Relaxed structures from a DFT study of interstitial H near the interface of ZrO2/SiO2 on Si(001)

They can include metastable forms and reference structures, such as a clean host or a free molecule. Learned potentials proposed many of the starting structures, and made any amorphous part.

A periodic cell (H5O130Si122Zr33, charge -1), relaxed in HSE06:
290
Lattice="10.8885 0 0 0 10.8885 0 1.0815 -0.3679 38.1182" pbc="T T T"
O 2.858 2.717 0.149
O 8.324 8.105 0.212
Si 4.033 3.842 0.31
Si 9.463 9.262 0.299
Si 1.6 1.72 0.44
Si 2.008 7.047 0.399
Si 4.104 9.378 0.449
Si 7.202 6.972 0.525
Si 7.508 1.794 0.602
Si 9.175 3.566 0.644
Si 2.828 0.041 1.641
Si 0.248 8.142 1.57
Si 8.478 0.012 1.743
Si 5.671 2.776 1.681
Si 3.024 5.454 1.739
Si 8.304 5.381 1.823
Si 5.633 8.191 1.774
Si 0.104 2.753 1.874
Si 4.269 1.372 2.996
Si 9.785 6.79 3.015
Si 1.53 9.527 3.031
Si 1.561 4.146 3.095
Si 7.036 9.565 3.08
Si 9.782 1.289 3.22
Si 6.918 4.106 3.187
Si 4.342 6.792 3.152
Si 5.63 0.03 4.404
Si 2.937 2.732 4.398
Si 2.914 8.183 4.416
Si 8.406 8.151 4.392
Si 8.347 2.705 4.467
Si 0.208 5.482 4.458
Si 0.254 10.832 4.526
Si 5.638 5.465 4.569
Si 1.607 1.371 5.814
Si 6.978 1.36 5.815
Si 4.245 4.079 5.83
Si 9.732 4.09 5.808
Si 1.545 6.847 5.805
Si 7.051 6.836 5.832
Si 9.73 9.491 5.822
Si 4.278 9.563 5.785
Si 8.368 -0.003 7.14
Si 2.867 5.449 7.132
Si 5.68 8.234 7.132
Si 2.939 0.015 7.191
Si 0.211 2.719 7.159
Si 5.632 2.732 7.165
Si 8.383 5.449 7.189
Si 0.204 8.166 7.196
H 5.528 5.59 7.411
Si 4.493 6.61 8.337
Si 9.727 1.347 8.508
Si 4.32 1.369 8.549
Si 1.552 4.108 8.521
Si 6.976 4.1 8.515
Si 1.598 9.496 8.545
Si 7.03 9.555 8.532
Si 9.749 6.797 8.56
Si 11.07 -0.041 9.846
Si 3.037 8.087 9.779
Si 5.691 0.014 9.905
Si 8.347 2.7 9.854
Si 2.961 2.78 9.863
Si 11.105 5.442 9.92
Si 8.365 8.165 9.901
Si 5.673 5.41 9.958
Si 1.568 1.367 11.095
Si 9.685 4.071 11.214
Si 1.621 6.837 11.21
Si 4.335 9.494 11.192
Si 7.037 1.353 11.307
Si 4.315 4.085 11.332
Si 7 6.81 11.277
Si 9.713 9.525 11.287
Si 2.981 0.065 12.412
Si 11.065 2.647 12.453
Si 2.959 5.515 12.63
Si 8.359 5.454 12.609
Si 11.126 8.158 12.588
Si 8.334 -0.049 12.717
Si 5.683 2.707 12.693
Si 5.677 8.182 12.657
Si 1.532 4.033 13.735
Si 1.676 9.598 13.763
Si 4.282 1.292 13.955
Si 9.787 1.318 13.952
Si 9.75 6.811 13.962
Si 7.02 4.113 14.051
Si 4.261 6.907 14.076
Si 7.006 9.472 14.179
Si 2.628 2.508 15.086
Si 10.939 5.167 15.096
Si 0.568 0.18 15.176
Si 8.729 2.964 15.216
Si 3.287 8.765 15.238
Si 5.865 5.759 15.34
Si 5.098 10.385 15.261
Si 8.247 7.839 15.487
O 1.57 1.386 15.633
O 9.841 4.078 15.712
O 7.07 6.758 15.805
H 0.834 5.776 16.195
O 3.044 3.315 16.443
O 8.177 2.204 16.563
O 11.213 10.253 16.59
H 5.363 -0.075 16.667
O 2.503 8.657 16.718
O 5.147 5.39 16.764
O 8.909 8.095 16.991
Si 1.297 9.369 17.552
Si 2.588 3.388 17.985
O 6.482 3.54 17.991
Si 7.877 2.726 18.055
O 1.075 4.001 18.136
O 10.046 5.937 18.058
Si 5.32 4.646 18.169
Si 9.796 7.529 18.229
O 11.233 8.266 18.258
O 9.231 3.497 18.547
O 2.65 1.915 18.626
O 3.83 4.206 18.667
Si 10.508 4.514 18.687
O 1.97 10.266 18.727
O 7.509 1.512 19.037
O 5.927 5.573 19.359
Si 2.053 0.76 19.558
O 9.036 7.777 19.679
O 11.439 1.246 19.959
O 6.648 10.116 20.057
Si 7.535 0.574 20.331
O 10.715 4.742 20.271
O 9.116 0.25 20.568
O 2.926 0.596 20.91
Si 6.365 5.205 20.872
Si 10.394 1.028 21.142
O 7.813 4.567 21.167
Si 9.2 8.007 21.276
Zr 5.975 8.82 21.362
O 5.277 4.171 21.521
O 6.344 6.67 21.584
O 7.056 1.243 21.715
O 10.363 8.963 21.689
O 3.252 5.777 21.77
Zr 9.717 4.477 21.879
O 10.034 2.416 21.967
O 4.135 8.25 21.985
O 9.322 6.601 22.133
O 7.846 8.578 22.079
O 2.846 3.17 22.242
Si 3.89 4.383 22.283
O 1.545 7.697 22.265
O 11.067 0.295 22.427
Si 3.014 7.199 22.482
O 5.39 10.286 22.663
Zr 3.128 1.047 22.82
O 11.276 4.809 23.238
Zr 0.69 9.241 23.221
Zr 7.574 6.643 23.401
O 2.588 9.977 23.375
Zr 6.576 0.876 23.609
O 4.87 1.942 23.672
O 1.604 1.833 23.827
O 3.854 4.603 23.938
O 6.464 5.032 23.945
O 8.849 4.891 24.027
Zr 10.433 1.559 24.053
O 8.411 2.012 24.1
O 3.342 7.218 24.148
O 5.881 7.626 24.15
Zr 4.438 9.217 24.233
Zr 1.848 3.844 24.256
Zr 10.418 6.042 24.828
O 11.457 7.85 24.786
O 8.715 7.457 24.873
O 10.637 10.638 24.851
O 6.232 10.175 24.988
Zr 7.509 3.637 25.144
Zr 5.03 5.945 25.106
O 3.714 0.323 25.204
O 11 3.083 25.361
O 6.571 1.702 25.623
O 1.372 5.496 25.558
Zr 4.531 2.203 25.822
O 2.711 3.033 25.998
O 5.588 4.026 26.061
Zr 2.138 7.324 26.14
O 3.707 8.772 26.141
O 6.697 6.286 26.457
O 3.75 6.037 26.638
O 8.603 9.779 26.633
O 9.78 6.019 26.707
Zr 6.809 -0.219 26.867
Zr 8.302 7.595 26.884
Zr 10.522 10.434 26.919
O 1.475 0.794 27.004
O 7.99 3.763 27.043
O 1.286 9.141 27.014
Zr 3.031 10.474 27.041
O 9.936 1.474 27.172
Zr 0.941 2.737 27.265
O 4.716 0.906 27.468
O 6.49 8.853 27.699
Zr 6.504 4.925 28.023
O 9.98 7.958 28.135
O 1.898 6.883 28.192
O 7.266 1.154 28.305
O 10.393 3.94 28.328
Zr 8.893 2.504 28.547
O 2.253 3.773 28.453
O 4.917 3.686 28.605
Zr 3.363 5.48 28.643
O 8.031 6.196 28.675
Zr 9.963 5.889 28.883
O 5.209 6.408 28.986
O 2.801 9.696 29.025
O 10.625 10.349 29.018
Zr 0.835 8.53 29.132
Zr 5.607 1.891 29.355
O 0.89 1.892 29.528
Zr 5.781 8.343 29.546
O 7.304 3.472 29.562
O 5.413 10.513 29.814
O 3.727 1.524 30.033
O 11.05 6.968 30.257
O 9.244 1.865 30.433
Zr 2.342 2.976 30.362
O 2.871 5.114 30.52
O 7.387 8.235 30.549
Zr 3.616 10.376 30.684
Zr 10.887 0.495 30.754
O 9.557 4.645 30.93
O 0.92 9.377 31.044
O 4.443 8.503 31.07
O 5.851 2.507 31.417
Zr 7.924 3.259 31.576
O 1.948 0.879 31.772
O 1.067 3.697 31.853
Si 7.716 8.429 32.118
O 3.526 3.409 32.222
Si 10.589 4.51 32.155
O 7.079 4.948 32.265
Zr 11.169 7.904 32.338
O 2.428 7.228 32.434
O 9.181 7.879 32.369
O 9.879 0.1 32.453
O 7.464 9.972 32.499
Zr 2.529 5.199 32.648
Si 4.834 2.611 32.69
O 7.828 1.723 32.802
O 11.242 5.84 32.778
O 6.53 7.604 32.943
O 3.197 9.858 32.871
O 4.25 1.131 33.045
Si 8.413 0.261 33.112
Si 2.739 0.496 33.162
O 4.753 5.968 33.155
Zr 4.074 7.979 33.165
O 9.793 3.615 33.28
Si 6.398 5.958 33.292
O 5.432 3.308 34.034
O 11.179 8.73 34.132
O 1.921 0.798 34.483
O 2.437 5.237 34.597
O 8.267 0.084 34.73
O 7.205 5.849 34.699
Si 10.001 3.449 34.94
O 3.415 7.634 35.003
O 11.523 2.89 35.28
O 8.804 2.51 35.438
O 9.261 7.467 35.434
O 3.491 2.53 35.51
O 9.639 4.917 35.495
Si 1.964 1.947 35.642
Si 5.116 2.791 35.569
Si 2.443 6.474 35.642
Si 10.747 8.149 35.573
O 6.212 1.574 35.695
Si 8.49 6.065 35.686
Si 7.824 1.253 35.758
O 11.826 6.997 35.908
O 5.437 3.787 36.814
O 10.803 9.219 36.813
O 1.883 1.245 37.093
O 2.866 5.904 37.094
O 7.859 6.007 37.172
O 8.163 0.799 37.253
H 10.717 3.604 37.419
H 5.832 9.583 37.354
O 4.11 7.875 38.075

A periodic cell (H5O130Si122Zr33, net moment 1 μB), relaxed in HSE06:
290
Lattice="10.8885 0 0 0 10.8885 0 1.0815 -0.3679 38.1182" pbc="T T T"
O 2.876 2.734 0.163
O 8.346 8.122 0.229
Si 4.048 3.865 0.286
Si 9.485 9.278 0.277
Si 1.618 1.735 0.428
Si 2.039 7.067 0.373
Si 4.135 9.401 0.439
Si 7.226 6.983 0.513
Si 7.529 1.81 0.581
Si 9.2 3.581 0.634
Si 0.281 8.162 1.537
Si 2.851 0.062 1.631
Si 8.504 0.03 1.722
Si 5.695 2.811 1.651
Si 3.042 5.47 1.725
Si 8.332 5.395 1.815
Si 5.659 8.204 1.762
Si 0.125 2.766 1.869
Si 4.293 1.415 2.968
Si 9.836 6.803 2.983
Si 1.551 9.539 3.012
Si 1.58 4.166 3.086
Si 4.36 6.807 3.135
Si 7.06 9.586 3.056
Si 9.801 1.3 3.208
Si 6.942 4.118 3.172
Si 8.466 8.18 4.343
Si 5.656 0.075 4.361
Si 2.948 2.749 4.393
Si 2.932 8.189 4.396
Si 8.363 2.717 4.45
Si 0.233 5.497 4.456
Si 0.276 10.84 4.508
Si 5.656 5.478 4.551
Si 4.296 9.609 5.713
Si 1.62 1.375 5.807
Si 6.998 1.375 5.8
Si 4.27 4.085 5.828
Si 9.743 4.096 5.793
Si 7.137 6.841 5.751
Si 1.583 6.853 5.805
Si 9.757 9.502 5.814
Si 5.87 8.393 6.932
Si 8.389 0.014 7.131
Si 11.089 2.707 7.149
Si 2.85 5.404 7.149
Si 2.963 0.015 7.179
Si 5.644 2.724 7.164
Si 8.398 5.454 7.183
Si 0.212 8.155 7.188
H 4.959 7.429 7.797
Si 9.721 1.357 8.51
Si 1.529 4.073 8.524
Si 7.003 4.08 8.519
Si 1.577 9.524 8.521
Si 7.072 9.584 8.538
Si 4.315 1.372 8.552
Si 9.747 6.801 8.564
Si 3.982 6.489 8.851
Si 5.683 0.012 9.896
Si 11.054 -0.037 9.858
Si 8.341 2.696 9.881
Si 2.948 2.766 9.869
Si 11.089 5.43 9.917
Si 8.361 8.158 9.903
Si 5.656 5.363 9.963
Si 2.885 8.185 9.96
Si 1.558 1.359 11.11
Si 9.673 4.074 11.231
Si 4.354 9.522 11.243
Si 7.014 1.344 11.323
Si 4.305 4.049 11.345
Si 1.54 6.806 11.289
Si 6.979 6.805 11.261
Si 9.692 9.521 11.3
Si 2.961 0.069 12.446
Si 11.05 2.639 12.465
Si 8.325 5.447 12.614
Si 2.954 5.497 12.637
Si 11.064 8.157 12.642
Si 8.316 -0.056 12.727
Si 5.664 2.68 12.727
Si 5.668 8.157 12.677
Si 1.52 4.024 13.744
Si 1.655 9.586 13.781
Si 4.266 1.277 13.997
Si 9.77 1.307 13.961
Si 9.701 6.796 13.991
Si 7.001 4.103 14.067
Si 4.238 6.889 14.092
Si 6.993 9.459 14.192
Si 2.607 2.502 15.111
Si 10.923 5.16 15.105
Si 0.547 0.169 15.194
Si 8.713 2.951 15.228
Si 3.262 8.746 15.254
Si 5.08 10.359 15.283
Si 5.839 5.744 15.361
Si 8.219 7.828 15.518
O 1.541 1.383 15.637
O 9.834 4.06 15.704
O 7.028 6.761 15.818
H 0.818 5.781 16.194
O 3.02 3.318 16.453
O 8.156 2.192 16.564
O 11.195 10.236 16.595
H 5.361 -0.113 16.686
O 2.478 8.636 16.723
O 5.115 5.371 16.772
O 8.888 8.09 17.004
Si 1.278 9.355 17.569
Si 2.566 3.381 18.002
O 6.459 3.526 17.98
O 10.024 5.926 18.046
Si 7.856 2.715 18.064
O 1.053 3.995 18.134
Si 5.301 4.631 18.185
Si 9.775 7.514 18.246
O 11.213 8.251 18.262
O 9.211 3.49 18.537
O 2.631 1.901 18.619
O 3.809 4.196 18.679
Si 10.486 4.507 18.695
O 1.961 10.257 18.725
O 7.488 1.497 19.032
O 5.919 5.562 19.358
Si 2.042 0.751 19.567
O 9.015 7.762 19.684
O 11.427 1.233 19.957
O 6.636 10.102 20.054
Si 7.522 0.559 20.331
O 10.697 4.742 20.271
O 9.105 0.242 20.554
O 2.92 0.587 20.91
Si 6.362 5.2 20.876
Si 10.379 1.019 21.142
O 7.808 4.556 21.158
Si 9.191 8.002 21.283
Zr 5.966 8.815 21.372
O 5.273 4.166 21.519
O 6.345 6.667 21.58
O 7.049 1.231 21.714
O 10.364 8.954 21.67
O 3.246 5.768 21.767
Zr 9.705 4.468 21.89
O 10.024 2.41 21.959
O 4.126 8.242 21.973
O 9.313 6.596 22.136
O 7.842 8.579 22.086
O 2.845 3.16 22.24
Si 3.886 4.376 22.284
O 1.537 7.687 22.262
O 11.045 0.285 22.426
Si 3.007 7.191 22.479
O 5.373 10.287 22.664
Zr 3.129 1.038 22.826
O 11.271 4.802 23.235
Zr 0.682 9.232 23.216
Zr 7.569 6.644 23.407
O 2.577 9.968 23.372
Zr 6.571 0.87 23.612
O 4.868 1.942 23.673
O 1.598 1.823 23.821
O 3.849 4.597 23.937
O 6.459 5.03 23.941
O 8.844 4.886 24.023
Zr 10.427 1.55 24.054
O 8.405 2.008 24.096
O 3.337 7.213 24.144
O 5.874 7.625 24.143
Zr 4.428 9.214 24.234
Zr 1.843 3.836 24.253
Zr 10.415 6.036 24.827
O 11.452 7.844 24.783
O 8.713 7.455 24.873
O 10.633 10.631 24.851
O 6.226 10.17 24.987
Zr 7.503 3.632 25.142
Zr 5.024 5.941 25.102
O 3.708 0.319 25.195
O 10.997 3.078 25.357
O 6.569 1.697 25.623
O 1.369 5.49 25.554
Zr 4.528 2.202 25.82
O 2.706 3.028 25.994
O 5.583 4.023 26.058
Zr 2.132 7.319 26.137
O 3.702 8.768 26.14
O 6.694 6.282 26.452
O 3.746 6.034 26.636
O 8.598 9.777 26.63
O 9.778 6.014 26.706
Zr 6.804 -0.224 26.865
Zr 8.298 7.594 26.883
Zr 10.517 10.43 26.917
O 1.471 0.791 27.003
O 7.987 3.76 27.039
O 1.281 9.137 27.01
Zr 3.026 10.471 27.035
O 9.933 1.471 27.168
Zr 0.938 2.734 27.261
O 4.71 0.902 27.463
O 6.491 8.844 27.695
Zr 6.501 4.923 28.02
O 9.978 7.956 28.131
O 1.89 6.876 28.189
O 7.262 1.15 28.303
O 10.391 3.936 28.327
Zr 8.89 2.5 28.541
O 2.252 3.77 28.451
O 4.914 3.681 28.603
Zr 3.36 5.478 28.637
O 8.03 6.193 28.672
Zr 9.962 5.887 28.876
O 5.206 6.405 28.984
O 2.798 9.689 29.018
O 10.623 10.346 29.018
Zr 0.834 8.529 29.125
Zr 5.605 1.888 29.348
O 0.89 1.889 29.529
Zr 5.786 8.338 29.541
O 7.302 3.47 29.559
O 5.409 10.502 29.805
O 3.728 1.518 30.035
O 11.046 6.97 30.258
O 9.241 1.862 30.431
Zr 2.344 2.972 30.358
O 2.87 5.113 30.519
O 7.391 8.237 30.548
Zr 10.887 0.494 30.749
Zr 3.612 10.369 30.674
O 9.559 4.64 30.931
O 0.929 9.377 31.04
O 4.444 8.497 31.068
O 5.855 2.5 31.414
Zr 7.925 3.256 31.566
O 1.951 0.878 31.775
O 1.073 3.695 31.852
Si 7.72 8.433 32.116
O 3.531 3.409 32.22
Si 10.594 4.507 32.151
O 7.087 4.946 32.268
Zr 11.172 7.899 32.32
O 2.433 7.226 32.43
O 9.184 7.885 32.376
O 9.883 0.1 32.455
O 7.465 9.975 32.501
Zr 2.532 5.198 32.638
Si 4.838 2.609 32.683
O 7.834 1.729 32.811
O 11.246 5.839 32.776
O 6.534 7.605 32.942
O 3.206 9.858 32.87
Si 8.417 0.264 33.108
O 4.255 1.136 33.059
Zr 4.083 7.979 33.149
Si 2.746 0.494 33.16
O 4.76 5.967 33.158
O 9.805 3.614 33.284
Si 6.405 5.959 33.289
O 5.44 3.311 34.026
O 11.2 8.723 34.124
O 1.932 0.799 34.487
O 2.437 5.239 34.596
O 8.273 0.087 34.73
O 7.216 5.853 34.699
Si 10.012 3.452 34.935
O 3.425 7.643 35.001
O 11.532 2.893 35.29
O 9.277 7.471 35.442
O 3.502 2.535 35.521
O 8.82 2.516 35.451
O 9.653 4.918 35.502
Si 1.974 1.952 35.634
Si 5.125 2.799 35.556
Si 2.456 6.481 35.628
Si 10.766 8.15 35.56
Si 7.834 1.26 35.749
O 6.223 1.587 35.707
Si 8.504 6.068 35.675
O 11.843 7.006 35.932
O 5.443 3.805 36.801
O 10.814 9.232 36.799
O 1.896 1.255 37.095
O 2.898 5.914 37.085
O 7.879 6.015 37.172
O 8.173 0.802 37.251
H 10.76 3.635 37.422
H 5.871 9.614 37.355
O 4.147 7.895 38.071

A periodic cell (H5O130Si122Zr33, charge +1), relaxed in HSE06:
290
Lattice="10.8885 0 0 0 10.8885 0 1.0815 -0.3679 38.1182" pbc="T T T"
O 2.854 2.729 0.194
Si 4.034 3.851 0.289
O 8.316 8.119 0.253
Si 9.461 9.269 0.275
Si 1.593 1.728 0.422
Si 2.004 7.053 0.371
Si 4.104 9.396 0.435
Si 7.195 6.976 0.502
Si 7.51 1.798 0.576
Si 9.177 3.573 0.629
Si 0.243 8.147 1.548
Si 2.825 0.057 1.629
Si 8.483 0.02 1.724
Si 5.674 2.783 1.661
Si 3.026 5.463 1.718
Si 8.296 5.383 1.805
Si 5.63 8.198 1.756
Si 0.1 2.756 1.864
Si 4.27 1.386 2.982
Si 9.774 6.796 2.991
Si 1.525 9.533 3.005
Si 1.56 4.158 3.07
Si 4.337 6.801 3.131
Si 7.032 9.576 3.055
Si 9.781 1.291 3.206
Si 6.925 4.099 3.17
Si 5.632 0.041 4.383
Si 2.925 2.741 4.382
Si 0.192 5.483 4.426
Si 2.909 8.19 4.385
Si 8.405 8.168 4.372
Si 8.348 2.705 4.452
Si 5.64 5.466 4.537
Si 0.255 10.834 4.505
Si 1.605 1.375 5.796
Si 6.979 1.365 5.797
Si 4.255 4.08 5.806
Si 9.734 4.088 5.786
Si 7.064 6.824 5.802
Si 1.528 6.858 5.756
Si 9.727 9.5 5.807
Si 4.274 9.564 5.752
Si 8.363 0 7.13
Si 0.216 2.725 7.148
Si 2.841 5.446 7.087
Si 5.704 8.24 7.103
Si 2.948 0.024 7.171
Si 5.622 2.721 7.157
Si 8.404 5.455 7.177
Si 11.084 8.162 7.175
Si 4.079 7.026 8.283
Si 4.316 1.367 8.549
Si 9.728 1.35 8.497
Si 7.055 4.025 8.494
Si 1.557 4.107 8.525
Si 1.545 9.553 8.507
Si 7.039 9.555 8.538
Si 9.754 6.801 8.559
H 4.801 5.983 9.247
Si 5.699 0.023 9.899
Si 11.053 -0.019 9.863
Si 8.377 2.675 9.894
Si 2.961 2.769 9.861
Si 11.097 5.433 9.914
Si 2.903 8.232 9.904
Si 8.386 8.174 9.896
Si 5.878 5.213 10.123
Si 1.57 1.369 11.112
Si 9.697 4.071 11.237
Si 1.591 6.798 11.246
Si 4.371 9.533 11.234
Si 7.038 1.338 11.329
Si 7.047 6.843 11.308
Si 9.718 9.524 11.304
Si 4.306 4.018 11.381
Si 2.98 0.076 12.444
Si 11.07 2.64 12.476
Si 8.37 5.439 12.645
Si 2.979 5.509 12.648
Si 11.125 8.158 12.614
Si 8.339 -0.06 12.736
Si 5.7 2.674 12.746
Si 5.675 8.172 12.685
Si 1.543 4.028 13.745
Si 1.681 9.594 13.781
Si 4.283 1.276 14.003
Si 9.788 1.309 13.968
Si 9.758 6.808 13.989
Si 7.023 4.104 14.089
Si 4.262 6.902 14.102
Si 7.013 9.463 14.2
Si 2.628 2.509 15.119
Si 10.957 5.164 15.12
Si 0.563 0.168 15.199
Si 8.738 2.946 15.248
Si 3.281 8.757 15.267
Si 5.105 10.365 15.295
Si 5.859 5.75 15.373
Si 8.257 7.836 15.517
O 1.561 1.384 15.619
O 9.858 4.066 15.691
O 7.075 6.752 15.781
H 0.859 5.779 16.205
O 3.031 3.327 16.453
O 8.192 2.179 16.574
O 11.213 10.235 16.591
H 5.389 -0.1 16.694
O 2.493 8.645 16.722
O 5.124 5.413 16.778
O 8.916 8.093 16.997
Si 1.294 9.362 17.582
O 6.487 3.557 17.911
Si 2.581 3.387 18.013
O 10.045 5.929 18.033
Si 7.869 2.728 18.07
O 1.07 4.005 18.133
Si 5.323 4.644 18.184
Si 9.793 7.514 18.255
O 11.231 8.253 18.259
O 9.229 3.499 18.529
O 2.643 1.903 18.613
O 3.834 4.198 18.67
Si 10.503 4.516 18.708
O 1.979 10.27 18.723
O 7.459 1.536 19.048
O 5.947 5.558 19.357
Si 2.058 0.76 19.581
O 9.023 7.764 19.678
O 11.442 1.241 19.958
O 6.638 10.116 20.048
Si 7.523 0.572 20.336
O 10.709 4.757 20.276
O 9.113 0.267 20.52
O 2.937 0.594 20.915
Si 6.375 5.208 20.886
Si 10.382 1.03 21.138
O 7.819 4.558 21.154
Si 9.197 8.011 21.282
Zr 5.97 8.832 21.381
O 5.28 4.175 21.518
O 6.357 6.679 21.576
O 10.377 8.962 21.649
O 7.064 1.232 21.725
O 3.253 5.774 21.764
Zr 9.713 4.477 21.903
O 10.029 2.422 21.951
O 4.131 8.248 21.958
O 9.316 6.605 22.131
O 7.852 8.595 22.081
O 2.856 3.166 22.24
Si 3.893 4.384 22.286
O 1.544 7.694 22.254
O 11.033 0.289 22.424
Si 3.014 7.199 22.473
O 5.37 10.302 22.668
Zr 3.142 1.046 22.841
O 11.279 4.813 23.235
Zr 0.686 9.236 23.21
Zr 7.575 6.659 23.412
O 2.579 9.974 23.368
Zr 6.577 0.878 23.625
O 4.878 1.956 23.681
O 1.599 1.829 23.815
O 3.854 4.609 23.937
O 6.466 5.044 23.939
O 8.852 4.894 24.017
Zr 10.429 1.555 24.056
O 8.41 2.019 24.097
O 3.344 7.224 24.139
O 5.878 7.639 24.137
Zr 4.428 9.224 24.239
Zr 1.849 3.843 24.254
Zr 10.42 6.042 24.832
O 11.457 7.849 24.777
O 10.637 10.636 24.849
O 8.72 7.463 24.875
O 6.227 10.177 24.991
Zr 7.507 3.642 25.143
Zr 5.029 5.952 25.101
O 3.708 0.329 25.189
O 11 3.087 25.354
O 6.575 1.705 25.63
O 1.374 5.496 25.557
Zr 4.534 2.213 25.829
O 2.71 3.033 25.993
O 5.587 4.032 26.053
Zr 2.135 7.327 26.136
O 3.704 8.777 26.14
O 6.697 6.289 26.45
O 3.75 6.043 26.635
O 8.6 9.782 26.631
O 9.779 6.017 26.708
Zr 6.806 -0.222 26.872
Zr 8.299 7.6 26.887
Zr 10.518 10.437 26.915
O 1.47 0.798 27.002
O 7.988 3.766 27.041
O 1.281 9.142 27.008
Zr 3.025 10.48 27.034
O 9.932 1.478 27.164
Zr 0.936 2.741 27.259
O 4.71 0.904 27.464
O 6.495 8.844 27.697
Zr 6.5 4.928 28.018
O 9.978 7.958 28.134
O 1.889 6.881 28.188
O 7.262 1.152 28.307
O 10.39 3.94 28.33
Zr 8.889 2.504 28.54
O 2.251 3.772 28.451
O 4.914 3.679 28.593
Zr 3.357 5.482 28.634
O 8.028 6.196 28.673
Zr 9.96 5.89 28.877
O 5.204 6.405 28.985
O 2.795 9.694 29.015
O 10.622 10.35 29.015
Zr 0.833 8.533 29.123
Zr 5.603 1.891 29.346
O 0.886 1.893 29.529
Zr 5.783 8.338 29.541
O 7.298 3.471 29.559
O 5.404 10.5 29.802
O 3.727 1.52 30.038
O 11.044 6.975 30.262
O 9.236 1.865 30.433
Zr 2.341 2.974 30.356
O 2.868 5.116 30.518
O 7.388 8.237 30.549
Zr 10.882 0.497 30.746
Zr 3.608 10.37 30.67
O 9.552 4.641 30.937
O 0.927 9.38 31.039
O 4.441 8.498 31.071
O 5.853 2.497 31.417
Zr 7.92 3.255 31.562
O 1.948 0.882 31.775
O 1.069 3.699 31.853
Si 7.713 8.435 32.117
O 3.527 3.412 32.221
Si 10.591 4.51 32.153
O 7.079 4.944 32.267
Zr 11.164 7.901 32.311
O 2.426 7.23 32.433
O 9.177 7.888 32.383
O 9.88 0.098 32.454
O 7.457 9.978 32.502
Zr 2.528 5.201 32.63
Si 4.833 2.611 32.682
O 7.833 1.733 32.821
O 11.24 5.842 32.778
O 6.528 7.607 32.943
O 3.203 9.861 32.874
Si 8.413 0.264 33.104
O 4.248 1.142 33.072
Zr 4.076 7.983 33.145
Si 2.741 0.497 33.158
O 4.751 5.969 33.156
O 9.804 3.616 33.291
Si 6.395 5.961 33.281
O 5.432 3.313 34.032
O 11.195 8.72 34.128
O 1.924 0.801 34.486
O 2.427 5.233 34.596
O 8.272 0.082 34.73
O 7.205 5.851 34.696
Si 10.005 3.451 34.935
O 3.42 7.639 35.008
O 11.524 2.895 35.305
O 3.496 2.53 35.542
O 8.819 2.512 35.467
O 9.641 4.913 35.514
O 9.268 7.467 35.453
Si 1.965 1.952 35.63
Si 5.119 2.791 35.553
Si 2.447 6.478 35.62
Si 10.759 8.143 35.556
Si 7.829 1.255 35.742
O 6.218 1.582 35.71
Si 8.492 6.064 35.667
O 11.837 7.007 35.946
O 5.436 3.788 36.814
O 10.795 9.223 36.807
O 1.88 1.25 37.096
O 2.881 5.903 37.086
O 7.856 6.013 37.166
O 8.156 0.791 37.252
H 5.837 9.601 37.348
H 10.751 3.632 37.425
O 4.098 7.899 38.095
